Relaxed structures: Cmmm Ta5B6(010) on P42/mnm MoO2(100)

6 cells of Ta5B6(010) on 5 of MoO2(100), with [20-1] along [012]; the film is strained by +4.5% and +2.9% in the plane and −1.4% along its normal. The learned potential PET-MAD placed the film on the substrate, for up to three pairs of terminations. DFT then relaxed up to 6 Å on each side of the interface, with the rest of the substrate held and the rest of the film rigid, and the same atoms of each slab alone.

The interface (72 B, 25 Mo, 50 O and 60 Ta atoms), relaxed in r2SCAN+rVV10:
207
Lattice="-5.4114 4.912 0 -8.1171 -4.912 0 0 0 48" pbc="T T F"
O -12.181 0.172 7.101
O -9.476 0.172 7.101
O -6.77 0.172 7.101
O -4.064 0.172 7.101
O -1.359 0.172 7.101
Mo -8.121 -4.893 8.442
Mo -10.827 0.019 8.442
Mo -8.121 0.019 8.442
Mo -5.415 0.019 8.442
Mo -2.71 0.019 8.442
O -12.177 -1.136 9.314
O -9.471 -1.136 9.314
O -6.766 -1.136 9.314
O -4.06 -1.136 9.314
O -6.766 3.776 9.314
O -8.117 -3.515 9.685
O -10.822 1.397 9.685
O -8.117 1.397 9.685
O -5.411 1.397 9.685
O -2.705 1.397 9.685
Mo -9.471 -2.469 10.858
Mo -6.765 -2.469 10.858
Mo -9.471 2.443 10.858
Mo -6.765 2.443 10.858
Mo -4.059 2.443 10.858
O -10.824 -1.381 11.861
O -8.118 -1.381 11.861
O -5.412 -1.381 11.861
O -2.707 -1.381 11.861
O -5.412 3.531 11.861
O -6.764 -3.844 12.183
O -9.47 1.068 12.183
O -6.764 1.068 12.183
O -4.058 1.068 12.183
O -1.353 1.068 12.183
Mo -10.823 0 13.274
Mo -8.117 0 13.274
Mo -5.411 0 13.274
Mo -2.706 0 13.274
Mo 0 0 13.274
O -12.197 -1.096 14.307
O -9.449 -1.111 14.294
O -6.775 -1.12 14.259
O -4.044 -1.099 14.302
O -6.766 3.821 14.307
O -8.114 -3.594 14.644
O -5.431 1.347 14.656
O -10.797 1.39 14.696
O -8.112 1.359 14.661
O -2.722 1.412 14.705
Mo -9.345 -2.467 15.726
Mo -6.885 -2.421 15.68
Mo -9.39 2.477 15.717
Mo -6.759 2.502 15.733
Mo -4.18 2.452 15.728
O -10.826 -1.391 16.627
O -5.409 -1.367 16.643
O -2.697 -1.282 16.734
O -8.071 -1.231 16.665
O -5.444 3.607 16.788
O -6.756 -3.782 17.177
O -9.456 1.148 17.183
O -6.788 1.137 17.227
O -4.137 1.109 17.152
O -1.339 1.074 17.201
Mo -10.829 -0.055 18.026
Mo -5.507 -0.051 18.074
Mo -8.087 -4.867 18.202
Mo -2.844 -0.004 18.239
Mo -8.201 0.034 18.266
O -9.358 -1.671 18.749
O -4.259 -1.612 18.905
O -4.052 3.435 18.996
O -6.566 -1.937 19.287
O -7.266 2.904 19.375
B -5.242 -2.369 19.612
B -7.782 1.662 19.821
B -11.827 -0.437 19.925
B -1.347 0.44 19.877
B -4.544 0.892 19.934
B -8.928 -1.289 19.977
Ta -7.544 -3.483 20.827
Ta -3.392 -1.047 20.778
Ta -6.558 -0.252 20.753
Ta -9.767 0.673 20.809
Ta -2.627 2.119 20.812
Ta -5.674 2.91 20.754
B -5.384 -2.261 21.646
B -8.666 -1.5 21.623
B -11.847 -0.648 21.638
B -1.4 0.181 21.622
B -7.692 1.741 21.646
B -4.566 0.935 21.666
B -7.016 -1.87 22.597
B -10.222 -1.051 22.646
B -2.973 0.564 22.621
B -6.117 1.38 22.64
B -5.263 4.65 22.608
B -9.291 2.207 22.664
Ta -9.082 -3.106 23.301
Ta -4.999 -0.661 23.334
Ta -8.158 0.158 23.287
Ta -11.339 0.987 23.303
Ta -4.105 2.606 23.31
Ta -7.252 3.419 23.289
Ta -7.039 -1.889 25.104
Ta -10.195 -1.071 25.104
Ta -2.98 0.567 25.104
Ta -6.137 1.385 25.104
Ta -9.293 2.204 25.104
Ta -5.235 4.66 25.104
B -9.068 -3.118 25.798
B -5.009 -0.662 25.798
B -8.166 0.157 25.798
B -11.322 0.976 25.798
B -4.107 2.613 25.798
B -7.264 3.432 25.798
B -7.49 -3.526 26.878
B -3.431 -1.07 26.878
B -6.588 -0.252 26.878
B -9.744 0.567 26.878
B -2.529 2.204 26.878
B -5.686 3.023 26.878
Ta -5.46 -2.299 27.57
Ta -8.616 -1.48 27.57
Ta -11.773 -0.661 27.57
Ta -1.401 0.157 27.57
Ta -4.558 0.976 27.57
Ta -7.715 1.795 27.57
Ta -7.489 -3.527 29.363
Ta -3.431 -1.071 29.363
Ta -6.587 -0.252 29.363
Ta -9.744 0.567 29.363
Ta -2.529 2.204 29.363
Ta -5.685 3.023 29.363
B -5.46 -2.3 30.052
B -8.616 -1.481 30.052
B -11.773 -0.662 30.052
B -1.401 0.156 30.052
B -4.558 0.975 30.052
B -7.715 1.794 30.052
B -7.038 -1.889 31.024
B -10.195 -1.071 31.024
B -2.98 0.567 31.024
B -6.136 1.385 31.024
B -9.293 2.204 31.024
B -5.235 4.66 31.024
Ta -9.068 -3.117 31.908
Ta -5.009 -0.661 31.908
Ta -8.166 0.157 31.908
Ta -11.322 0.976 31.908
Ta -4.107 2.613 31.908
Ta -7.264 3.432 31.908
B -7.039 -1.889 32.791
B -10.195 -1.07 32.791
B -2.98 0.567 32.791
B -6.137 1.386 32.791
B -9.293 2.204 32.791
B -5.235 4.66 32.791
B -5.461 -2.299 33.763
B -8.618 -1.48 33.763
B -11.774 -0.662 33.763
B -1.402 0.157 33.763
B -4.559 0.976 33.763
B -7.716 1.794 33.763
Ta -7.489 -3.526 34.451
Ta -3.431 -1.07 34.451
Ta -6.587 -0.252 34.451
Ta -9.744 0.567 34.451
Ta -2.529 2.204 34.451
Ta -5.686 3.023 34.451
Ta -5.461 -2.301 36.243
Ta -8.618 -1.483 36.243
Ta -11.774 -0.664 36.243
Ta -1.403 0.155 36.243
Ta -4.559 0.973 36.243
Ta -7.716 1.792 36.243
B -7.49 -3.53 36.92
B -3.432 -1.074 36.92
B -6.588 -0.255 36.92
B -9.745 0.563 36.92
B -2.53 2.2 36.92
B -5.686 3.019 36.92
B -9.068 -3.121 38.036
B -5.01 -0.665 38.036
B -8.166 0.153 38.036
B -11.323 0.972 38.036
B -4.108 2.609 38.036
B -7.265 3.428 38.036
Ta -7.037 -1.893 38.661
Ta -10.194 -1.075 38.661
Ta -2.978 0.563 38.661
Ta -6.135 1.381 38.661
Ta -9.292 2.2 38.661
Ta -5.233 4.656 38.661
Ta -9.067 -3.122 40.566
Ta -5.008 -0.666 40.566
Ta -8.165 0.152 40.566
Ta -11.322 0.971 40.566
Ta -4.106 2.608 40.566
Ta -7.263 3.427 40.566
B -7.038 -1.895 40.917
B -10.195 -1.076 40.917
B -2.979 0.561 40.917
B -6.136 1.38 40.917
B -9.293 2.198 40.917
B -5.234 4.654 40.917

The strained slab of Cmmm Ta5B6(010) alone (72 B and 60 Ta atoms), relaxed in r2SCAN+rVV10:
132
Lattice="-5.4114 4.912 0 -8.1171 -4.912 0 0 0 34.56" pbc="T T F"
B -5.391 -2.227 6.81
B -8.548 -1.408 6.804
B -11.705 -0.589 6.81
B -1.333 0.23 6.804
B -4.49 1.048 6.81
B -7.646 1.867 6.804
Ta -7.381 -3.331 7.524
Ta -3.404 -1.124 7.524
Ta -6.479 -0.056 7.523
Ta -9.716 0.513 7.525
Ta -2.501 2.151 7.525
Ta -5.578 3.218 7.524
B -5.392 -2.227 8.498
B -8.549 -1.409 8.493
B -11.706 -0.59 8.498
B -1.333 0.229 8.493
B -4.49 1.048 8.498
B -7.647 1.866 8.493
B -6.967 -1.813 9.441
B -10.131 -1.005 9.441
B -13.28 -0.175 9.441
B -2.915 0.633 9.441
B -6.065 1.462 9.441
B -9.229 2.27 9.441
Ta -9 -3.046 10.133
Ta -4.941 -0.59 10.137
Ta -8.098 0.229 10.133
Ta -11.254 1.048 10.137
Ta -4.039 2.685 10.137
Ta -7.196 3.504 10.133
Ta -6.97 -1.818 11.929
Ta -10.127 -0.999 11.929
Ta -13.284 -0.181 11.929
Ta -2.912 0.638 11.929
Ta -6.069 1.457 11.929
Ta -9.225 2.275 11.929
B -8.999 -3.046 12.623
B -4.941 -0.59 12.623
B -8.097 0.228 12.623
B -11.254 1.047 12.623
B -4.039 2.684 12.623
B -7.196 3.503 12.623
B -7.422 -3.455 13.703
B -10.578 -2.637 13.703
B -3.363 -0.999 13.703
B -6.52 -0.181 13.703
B -9.676 0.638 13.703
B -5.618 3.094 13.703
Ta -5.392 -2.227 14.395
Ta -8.548 -1.409 14.395
Ta -11.705 -0.59 14.395
Ta -1.333 0.229 14.395
Ta -4.49 1.047 14.395
Ta -7.646 1.866 14.395
Ta -7.421 -3.455 16.189
Ta -10.578 -2.637 16.189
Ta -3.362 -0.999 16.189
Ta -6.519 -0.181 16.189
Ta -9.676 0.638 16.189
Ta -5.617 3.094 16.189
B -5.392 -2.228 16.877
B -8.548 -1.41 16.877
B -11.705 -0.591 16.877
B -1.333 0.228 16.877
B -4.49 1.046 16.877
B -7.646 1.865 16.877
B -6.97 -1.818 17.85
B -10.127 -1 17.85
B -13.283 -0.181 17.85
B -2.912 0.638 17.85
B -6.068 1.456 17.85
B -9.225 2.275 17.85
Ta -9 -3.046 18.733
Ta -4.941 -0.59 18.733
Ta -8.098 0.228 18.733
Ta -11.254 1.047 18.733
Ta -4.039 2.684 18.733
Ta -7.196 3.503 18.733
B -6.97 -1.818 19.617
B -10.127 -0.999 19.617
B -13.284 -0.181 19.617
B -2.912 0.638 19.617
B -6.069 1.457 19.617
B -9.225 2.275 19.617
B -5.393 -2.228 20.588
B -8.549 -1.409 20.588
B -11.706 -0.591 20.588
B -1.334 0.228 20.588
B -4.491 1.047 20.588
B -7.648 1.865 20.588
Ta -7.421 -3.455 21.276
Ta -10.578 -2.637 21.276
Ta -3.362 -0.999 21.276
Ta -6.519 -0.181 21.276
Ta -9.676 0.638 21.276
Ta -5.617 3.094 21.276
Ta -5.393 -2.23 23.068
Ta -8.55 -1.412 23.068
Ta -11.706 -0.593 23.068
Ta -1.334 0.226 23.068
Ta -4.491 1.044 23.068
Ta -7.648 1.863 23.068
B -7.422 -3.459 23.745
B -10.579 -2.64 23.745
B -3.364 -1.003 23.745
B -6.52 -0.184 23.745
B -9.677 0.634 23.745
B -5.618 3.09 23.745
B -9 -3.05 24.861
B -4.942 -0.594 24.861
B -8.098 0.225 24.861
B -11.255 1.043 24.861
B -4.04 2.681 24.861
B -7.196 3.499 24.861
Ta -6.969 -1.822 25.486
Ta -10.125 -1.003 25.486
Ta -13.282 -0.185 25.486
Ta -2.91 0.634 25.486
Ta -6.067 1.453 25.486
Ta -9.223 2.271 25.486
Ta -8.999 -3.051 27.391
Ta -4.94 -0.595 27.391
Ta -8.097 0.224 27.391
Ta -11.253 1.042 27.391
Ta -4.038 2.679 27.391
Ta -7.195 3.498 27.391
B -6.97 -1.824 27.742
B -10.126 -1.005 27.742
B -13.283 -0.187 27.742
B -2.911 0.632 27.742
B -6.068 1.451 27.742
B -9.225 2.269 27.742

The interface (72 B, 25 Mo, 50 O and 60 Ta atoms), relaxed in r2SCAN+rVV10:
207
Lattice="-5.4114 4.912 0 -8.1171 -4.912 0 0 0 48" pbc="T T F"
O -12.181 0.172 7.164
O -9.476 0.172 7.164
O -6.77 0.172 7.164
O -4.064 0.172 7.164
O -1.359 0.172 7.164
Mo -8.121 -4.893 8.504
Mo -10.827 0.019 8.504
Mo -8.121 0.019 8.504
Mo -5.415 0.019 8.504
Mo -2.71 0.019 8.504
O -12.177 -1.136 9.376
O -9.471 -1.136 9.376
O -6.766 -1.136 9.376
O -4.06 -1.136 9.376
O -6.766 3.776 9.376
O -8.117 -3.515 9.748
O -10.822 1.397 9.748
O -8.117 1.397 9.748
O -5.411 1.397 9.748
O -2.705 1.397 9.748
Mo -9.471 -2.469 10.92
Mo -6.765 -2.469 10.92
Mo -9.471 2.443 10.92
Mo -6.765 2.443 10.92
Mo -4.059 2.443 10.92
O -10.824 -1.381 11.924
O -8.118 -1.381 11.924
O -5.412 -1.381 11.924
O -2.707 -1.381 11.924
O -5.412 3.531 11.924
O -6.764 -3.844 12.245
O -9.47 1.068 12.245
O -6.764 1.068 12.245
O -4.058 1.068 12.245
O -1.353 1.068 12.245
Mo -10.823 0 13.337
Mo -8.117 0 13.337
Mo -5.411 0 13.337
Mo -2.706 0 13.337
Mo 0 0 13.337
O -12.18 -1.086 14.365
O -9.462 -1.091 14.353
O -6.777 -1.097 14.373
O -4.037 -1.078 14.404
O -6.786 3.847 14.401
O -8.124 -3.567 14.692
O -8.115 1.347 14.697
O -5.413 1.434 14.729
O -2.707 1.379 14.691
O -10.83 1.395 14.782
Mo -3.977 2.479 15.748
Mo -6.888 -2.485 15.757
Mo -9.449 -2.411 15.777
Mo -9.323 2.442 15.829
Mo -6.899 2.485 15.788
O -5.413 -1.464 16.734
O -10.811 -1.296 16.743
O -8.14 -1.32 16.81
O -5.406 3.452 16.822
O -2.692 -1.335 16.981
O -4.104 1.11 17.113
O -6.828 -3.769 17.248
O -6.736 1.005 17.152
O -1.314 1.116 17.243
O -9.412 1.081 17.3
Mo -5.387 -0.085 18.037
Mo -5.452 4.835 18.117
Mo -8.053 -0.058 18.214
Mo -10.93 0.015 18.331
Mo -2.786 0.218 18.326
O -4.009 3.288 19.02
O -9.587 -1.534 19.238
O -7.308 -1.997 19.296
O -4.866 -1.815 19.287
O -7.343 2.214 19.306
B -5.144 -3.015 19.946
B -1.198 -0.154 20.039
B -4.313 0.606 20.047
B -8.477 -1.908 20.091
B -11.772 -0.998 20.24
B -7.566 1.199 20.244
Ta -3.206 -1.514 20.599
Ta -6.298 -0.73 20.607
Ta -5.574 2.566 20.616
Ta -7.28 -3.864 20.66
Ta -9.549 0.085 20.734
Ta -2.338 1.769 20.673
Ta -1.192 -0.261 22.444
Ta -5.254 -2.736 22.487
Ta -8.411 -1.896 22.496
Ta -11.586 -1.1 22.484
Ta -4.33 0.547 22.46
Ta -7.49 1.356 22.514
B -7.294 -3.958 23.127
B -3.209 -1.51 23.132
B -6.365 -0.68 23.149
B -2.334 1.765 23.123
B -5.481 2.591 23.104
B -9.541 0.136 23.165
B -8.864 -3.556 24.133
B -4.792 -1.089 24.123
B -7.956 -0.281 24.144
B -11.121 0.55 24.131
B -3.905 2.178 24.127
B -7.052 3.011 24.121
Ta -6.828 -2.321 25.018
Ta -9.991 -1.509 25.02
Ta -2.773 0.133 25.004
Ta -5.919 0.958 25.017
Ta -9.081 1.779 25.027
Ta -5.038 4.235 25.018
B -8.859 -3.547 25.891
B -4.801 -1.091 25.891
B -7.957 -0.273 25.891
B -11.114 0.546 25.891
B -3.899 2.183 25.891
B -7.055 3.002 25.891
B -7.282 -3.957 26.863
B -3.223 -1.502 26.863
B -6.38 -0.683 26.863
B -9.536 0.136 26.863
B -2.321 1.773 26.863
B -5.478 2.592 26.863
Ta -5.251 -2.729 27.551
Ta -8.408 -1.91 27.551
Ta -11.565 -1.091 27.551
Ta -1.193 -0.273 27.551
Ta -4.349 0.546 27.551
Ta -7.506 1.365 27.551
Ta -7.281 -3.957 29.344
Ta -3.222 -1.501 29.344
Ta -6.379 -0.682 29.344
Ta -9.536 0.136 29.344
Ta -2.321 1.774 29.344
Ta -5.477 2.592 29.344
B -5.251 -2.729 30.038
B -8.408 -1.911 30.038
B -11.565 -1.092 30.038
B -1.193 -0.273 30.038
B -4.349 0.545 30.038
B -7.506 1.364 30.038
B -6.83 -2.319 31.118
B -9.987 -1.501 31.118
B -2.772 0.137 31.118
B -5.928 0.955 31.118
B -9.085 1.774 31.118
B -5.026 4.23 31.118
Ta -8.859 -3.548 31.81
Ta -4.8 -1.092 31.81
Ta -7.957 -0.273 31.81
Ta -11.114 0.546 31.81
Ta -3.898 2.183 31.81
Ta -7.055 3.002 31.81
Ta -6.829 -2.32 33.603
Ta -9.986 -1.501 33.603
Ta -2.771 0.136 33.603
Ta -5.928 0.955 33.603
Ta -9.084 1.774 33.603
Ta -5.026 4.23 33.603
B -8.859 -3.549 34.292
B -4.8 -1.093 34.292
B -7.957 -0.274 34.292
B -11.114 0.545 34.292
B -3.898 2.182 34.292
B -7.055 3.001 34.292
B -7.281 -3.957 35.264
B -3.222 -1.501 35.264
B -6.379 -0.682 35.264
B -9.535 0.136 35.264
B -2.32 1.774 35.264
B -5.477 2.592 35.264
Ta -5.252 -2.729 36.148
Ta -8.408 -1.91 36.148
Ta -11.565 -1.092 36.148
Ta -1.193 -0.273 36.148
Ta -4.35 0.545 36.148
Ta -7.506 1.364 36.148
B -7.281 -3.958 37.016
B -3.222 -1.502 37.016
B -6.379 -0.683 37.016
B -9.536 0.135 37.016
B -2.321 1.773 37.016
B -5.477 2.591 37.016
B -8.859 -3.55 38.034
B -4.8 -1.094 38.034
B -7.957 -0.275 38.034
B -11.114 0.544 38.034
B -3.898 2.181 38.034
B -7.055 2.999 38.034
Ta -6.827 -2.321 38.649
Ta -9.984 -1.502 38.649
Ta -2.768 0.135 38.649
Ta -5.925 0.954 38.649
Ta -9.082 1.772 38.649
Ta -5.023 4.228 38.649
Ta -8.857 -3.552 40.545
Ta -4.799 -1.096 40.545
Ta -7.955 -0.277 40.545
Ta -11.112 0.542 40.545
Ta -3.897 2.179 40.545
Ta -7.053 2.998 40.545
B -6.828 -2.324 40.895
B -9.985 -1.506 40.895
B -2.77 0.132 40.895
B -5.926 0.95 40.895
B -9.083 1.769 40.895
B -5.024 4.225 40.895

The strained slab of Cmmm Ta5B6(010) alone (72 B and 60 Ta atoms), relaxed in r2SCAN+rVV10:
132
Lattice="-5.4114 4.912 0 -8.1171 -4.912 0 0 0 34.56" pbc="T T F"
B -5.33 -2.727 6.902
B -8.487 -1.908 6.902
B -11.644 -1.09 6.902
B -1.272 -0.271 6.902
B -4.428 0.548 6.902
B -7.585 1.366 6.902
Ta -7.36 -3.955 7.303
Ta -3.301 -1.499 7.303
Ta -6.458 -0.68 7.303
Ta -9.614 0.139 7.303
Ta -2.399 1.776 7.303
Ta -5.556 2.595 7.303
Ta -5.33 -2.727 9.198
Ta -8.487 -1.908 9.198
Ta -11.644 -1.089 9.198
Ta -1.272 -0.271 9.198
Ta -4.428 0.548 9.198
Ta -7.585 1.367 9.198
B -7.36 -3.955 9.794
B -3.301 -1.499 9.794
B -6.458 -0.68 9.794
B -9.614 0.139 9.794
B -2.399 1.776 9.794
B -5.556 2.595 9.794
B -8.938 -3.545 10.83
B -4.88 -1.089 10.83
B -8.036 -0.271 10.83
B -11.193 0.548 10.83
B -3.978 2.185 10.83
B -7.134 3.004 10.83
Ta -6.909 -2.317 11.717
Ta -10.066 -1.499 11.717
Ta -2.85 0.139 11.717
Ta -6.007 0.958 11.717
Ta -9.164 1.776 11.717
Ta -5.105 4.232 11.717
B -8.938 -3.545 12.588
B -4.88 -1.089 12.588
B -8.036 -0.27 12.588
B -11.193 0.548 12.588
B -3.978 2.186 12.588
B -7.134 3.004 12.588
B -7.361 -3.955 13.56
B -3.302 -1.499 13.56
B -6.459 -0.68 13.56
B -9.615 0.138 13.56
B -2.4 1.776 13.56
B -5.557 2.594 13.56
Ta -5.33 -2.726 14.248
Ta -8.487 -1.907 14.248
Ta -11.644 -1.089 14.248
Ta -1.272 -0.27 14.248
Ta -4.428 0.548 14.248
Ta -7.585 1.367 14.248
Ta -7.36 -3.954 16.041
Ta -3.301 -1.498 16.041
Ta -6.458 -0.68 16.041
Ta -9.615 0.139 16.041
Ta -2.399 1.776 16.041
Ta -5.556 2.595 16.041
B -5.33 -2.727 16.735
B -8.487 -1.908 16.735
B -11.643 -1.089 16.735
B -1.272 -0.271 16.735
B -4.428 0.548 16.735
B -7.585 1.367 16.735
B -6.909 -2.317 17.815
B -10.066 -1.498 17.815
B -2.85 0.139 17.815
B -6.007 0.958 17.815
B -9.164 1.776 17.815
B -5.105 4.232 17.815
Ta -8.938 -3.545 18.507
Ta -4.879 -1.089 18.507
Ta -8.036 -0.27 18.507
Ta -11.192 0.548 18.507
Ta -3.977 2.186 18.507
Ta -7.134 3.004 18.507
Ta -6.908 -2.317 20.301
Ta -10.065 -1.498 20.301
Ta -2.85 0.139 20.301
Ta -6.006 0.958 20.301
Ta -9.163 1.776 20.301
Ta -5.104 4.232 20.301
B -8.938 -3.546 20.989
B -4.879 -1.09 20.989
B -8.036 -0.271 20.989
B -11.192 0.547 20.989
B -3.977 2.185 20.989
B -7.134 3.003 20.989
B -7.36 -3.955 21.962
B -3.301 -1.499 21.962
B -6.458 -0.68 21.962
B -9.614 0.139 21.962
B -2.399 1.776 21.962
B -5.556 2.595 21.962
Ta -5.33 -2.727 22.845
Ta -8.487 -1.908 22.845
Ta -11.644 -1.089 22.845
Ta -1.272 -0.271 22.845
Ta -4.429 0.548 22.845
Ta -7.585 1.367 22.845
B -7.36 -3.956 23.713
B -3.301 -1.5 23.713
B -6.458 -0.681 23.713
B -9.614 0.138 23.713
B -2.399 1.775 23.713
B -5.556 2.594 23.713
B -8.938 -3.547 24.731
B -4.879 -1.091 24.731
B -8.036 -0.272 24.731
B -11.192 0.546 24.731
B -3.977 2.183 24.731
B -7.134 3.002 24.731
Ta -6.906 -2.318 25.346
Ta -10.063 -1.5 25.346
Ta -2.847 0.138 25.346
Ta -6.004 0.956 25.346
Ta -9.161 1.775 25.346
Ta -5.102 4.231 25.346
Ta -8.936 -3.549 27.242
Ta -4.878 -1.093 27.242
Ta -8.034 -0.274 27.242
Ta -11.191 0.544 27.242
Ta -3.976 2.182 27.242
Ta -7.132 3 27.242
B -6.907 -2.322 27.593
B -10.064 -1.503 27.593
B -2.849 0.134 27.593
B -6.005 0.953 27.593
B -9.162 1.771 27.593
B -5.103 4.227 27.593

The interface (72 B, 25 Mo, 50 O and 60 Ta atoms), relaxed in r2SCAN+rVV10:
207
Lattice="-5.4114 4.912 0 -8.1171 -4.912 0 0 0 48" pbc="T T F"
O -12.181 0.172 6.921
O -9.476 0.172 6.921
O -6.77 0.172 6.921
O -4.064 0.172 6.921
O -1.359 0.172 6.921
Mo -8.121 -4.893 8.261
Mo -10.827 0.019 8.261
Mo -8.121 0.019 8.261
Mo -5.415 0.019 8.261
Mo -2.71 0.019 8.261
O -12.177 -1.136 9.133
O -9.471 -1.136 9.133
O -6.766 -1.136 9.133
O -4.06 -1.136 9.133
O -6.766 3.776 9.133
O -8.117 -3.515 9.504
O -10.822 1.397 9.504
O -8.117 1.397 9.504
O -5.411 1.397 9.504
O -2.705 1.397 9.504
Mo -9.471 -2.469 10.677
Mo -6.765 -2.469 10.677
Mo -9.471 2.443 10.677
Mo -6.765 2.443 10.677
Mo -4.059 2.443 10.677
O -10.824 -1.381 11.681
O -8.118 -1.381 11.681
O -5.412 -1.381 11.681
O -2.707 -1.381 11.681
O -5.412 3.531 11.681
O -6.764 -3.844 12.002
O -9.47 1.068 12.002
O -6.764 1.068 12.002
O -4.058 1.068 12.002
O -1.353 1.068 12.002
Mo -10.823 0 13.093
Mo -8.117 0 13.093
Mo -5.411 0 13.093
Mo -2.706 0 13.093
Mo 0 0 13.093
O -6.784 -1.145 14.044
O -12.197 -1.092 14.101
O -9.467 -1.119 14.085
O -4.02 -1.13 14.107
O -6.779 3.814 14.114
O -8.155 -3.608 14.483
O -8.095 1.31 14.488
O -10.792 1.385 14.542
O -5.424 1.375 14.471
O -2.739 1.416 14.511
Mo -6.93 -2.441 15.485
Mo -4.137 2.511 15.529
Mo -9.379 -2.431 15.584
Mo -9.315 2.4 15.565
Mo -6.798 2.521 15.566
O -5.381 -1.412 16.306
O -10.872 -1.355 16.444
O -8.103 -1.159 16.397
O -2.708 -1.27 16.561
O -5.445 3.646 16.566
O -4.173 1.142 16.889
O -6.782 -3.745 16.993
O -6.722 1.118 17.046
O -9.429 1.114 17.12
O -1.383 1.17 17.098
Mo -5.431 -0.211 17.762
Mo -8.027 -4.835 18.024
Mo -2.978 0.124 18.036
Mo -10.923 0.053 18.065
Mo -7.953 0.004 18.156
O -6.716 -1.633 18.42
O -9.459 -1.26 18.525
O -3.977 -1.56 18.794
O -3.963 3.386 18.863
O -6.88 3.9 18.91
B -4.266 -0.649 19.873
B -3.453 2.467 19.877
B -8.321 -3.338 20.092
B -10.641 0.89 20.101
B -6.571 3.28 20.12
B -7.535 0.174 20.213
Ta -6.469 -2.015 20.318
Ta -9.44 -1.175 20.501
Ta -2.148 0.511 20.548
Ta -8.704 2.067 20.536
Ta -12.524 -0.293 20.576
Ta -5.49 1.228 20.594
Ta -4.311 -0.754 22.308
Ta -3.403 2.509 22.346
Ta -8.379 -3.197 22.424
Ta -7.455 0.044 22.421
Ta -10.595 0.872 22.404
Ta -6.572 3.326 22.372
B -2.296 0.465 23.036
B -5.425 1.283 23.02
B -8.585 2.101 23.019
B -6.332 -1.993 23.068
B -9.499 -1.176 23.072
B -12.652 -0.35 23.057
B -4.77 -2.385 24.131
B -11.073 -0.772 24.135
B -0.708 0.055 24.147
B -3.859 0.872 24.11
B -7.916 -1.582 24.171
B -7.025 1.697 24.153
Ta -9.952 -2.815 24.84
Ta -2.743 -1.164 24.828
Ta -5.88 -0.354 24.84
Ta -4.989 2.917 24.826
Ta -6.79 -3.633 24.852
Ta -9.048 0.47 24.852
Ta -4.765 -2.403 26.628
Ta -7.922 -1.584 26.628
Ta -11.079 -0.766 26.628
Ta -0.707 0.053 26.628
Ta -3.863 0.872 26.628
Ta -7.02 1.69 26.628
B -6.795 -3.632 27.317
B -9.951 -2.813 27.317
B -2.736 -1.176 27.317
B -5.893 -0.357 27.317
B -9.049 0.461 27.317
B -4.991 2.917 27.317
B -8.373 -3.222 28.289
B -4.314 -0.766 28.289
B -7.471 0.053 28.289
B -10.628 0.871 28.289
B -3.413 2.509 28.289
B -6.569 3.327 28.289
Ta -6.344 -1.994 29.173
Ta -9.501 -1.175 29.173
Ta -12.657 -0.357 29.173
Ta -2.285 0.462 29.173
Ta -5.442 1.281 29.173
Ta -8.599 2.099 29.173
B -8.373 -3.222 30.056
B -4.315 -0.766 30.056
B -7.471 0.053 30.056
B -10.628 0.872 30.056
B -3.413 2.509 30.056
B -6.569 3.328 30.056
B -6.796 -3.632 31.028
B -9.952 -2.813 31.028
B -2.737 -1.176 31.028
B -5.894 -0.357 31.028
B -9.05 0.462 31.028
B -4.992 2.918 31.028
Ta -4.766 -2.403 31.716
Ta -7.922 -1.584 31.716
Ta -11.079 -0.766 31.716
Ta -0.707 0.053 31.716
Ta -3.864 0.872 31.716
Ta -7.02 1.69 31.716
Ta -6.795 -3.631 33.509
Ta -9.952 -2.812 33.509
Ta -2.736 -1.175 33.509
Ta -5.893 -0.356 33.509
Ta -9.05 0.462 33.509
Ta -4.991 2.918 33.509
B -4.765 -2.403 34.203
B -7.922 -1.585 34.203
B -11.079 -0.766 34.203
B -0.707 0.053 34.203
B -3.863 0.871 34.203
B -7.02 1.69 34.203
B -6.344 -1.994 35.283
B -9.501 -1.175 35.283
B -12.657 -0.356 35.283
B -2.286 0.462 35.283
B -5.442 1.281 35.283
B -8.599 2.1 35.283
Ta -8.373 -3.222 35.975
Ta -4.314 -0.766 35.975
Ta -7.471 0.053 35.975
Ta -10.627 0.872 35.975
Ta -3.412 2.509 35.975
Ta -6.569 3.328 35.975
Ta -6.344 -1.996 37.779
Ta -9.5 -1.177 37.779
Ta -12.657 -0.359 37.779
Ta -2.285 0.46 37.779
Ta -5.442 1.279 37.779
Ta -8.598 2.097 37.779
B -8.375 -3.224 38.462
B -4.316 -0.767 38.462
B -7.473 0.051 38.462
B -10.63 0.87 38.462
B -3.414 2.507 38.462
B -6.571 3.326 38.462
B -6.797 -3.635 39.407
B -9.954 -2.817 39.407
B -2.739 -1.179 39.407
B -5.895 -0.361 39.407
B -9.052 0.458 39.407
B -4.994 2.914 39.407
Ta -4.768 -2.409 40.394
Ta -7.925 -1.591 40.394
Ta -11.081 -0.772 40.394
Ta -0.71 0.047 40.394
Ta -3.866 0.865 40.394
Ta -7.023 1.684 40.394
B -6.79 -3.631 41.088
B -9.947 -2.812 41.088
B -2.732 -1.175 41.088
B -5.889 -0.356 41.088
B -9.045 0.462 41.088
B -4.987 2.918 41.088
